Relaxed crystal structures

LiPd6Te (Fm-3m), relaxed in r2SCAN:
{"group": "Fm-3m", "cell": {"a": 7.915}, "sites": [["Te", "4a", 0, 0, 0], ["Li", "4b", 0.5, 0.5, 0.5], ["Pd", "24d", 0, 0.25, 0.25]]}

Pd8InTe2 (C2/m), relaxed in r2SCAN:
{"group": "C2/m", "cell": {"a": 15.335, "b": 4.105, "c": 6.349, "beta": 109.24}, "sites": [["Pd", "4i", 0.0857, 0, 0.4564], ["Pd", "4i", 0.1776, 0, 0.9361], ["Pd", "4i", 0.3611, 0, 0.7973], ["Pd", "4i", 0.4634, 0, 0.2576], ["In", "2a", 0, 0, 0], ["Te", "4i", 0.3073, 0, 0.338]]}

Pd8InTe2 (P4mm), relaxed in r2SCAN:
{"group": "P4mm", "cell": {"a": 4.087, "c": 11.357}, "sites": [["Te", "1a", 0, 0, 0], ["Pd", "2c", 0.5, 0, 0.1508], ["In", "1b", 0.5, 0.5, 0.3215], ["Pd", "1a", 0, 0, 0.3229], ["Pd", "2c", 0.5, 0, 0.4931], ["Te", "1b", 0.5, 0.5, 0.6663], ["Pd", "1a", 0, 0, 0.6731], ["Pd", "2c", 0.5, 0, 0.8503]]}

Pd5InTe (P4/mmm), relaxed in r2SCAN:
{"group": "P4/mmm", "cell": {"a": 4.089, "c": 7.346}, "sites": [["Pd", "1a", 0, 0, 0], ["In", "1c", 0.5, 0.5, 0], ["Pd", "4i", 0, 0.5, 0.2646], ["Te", "1b", 0, 0, 0.5]]}
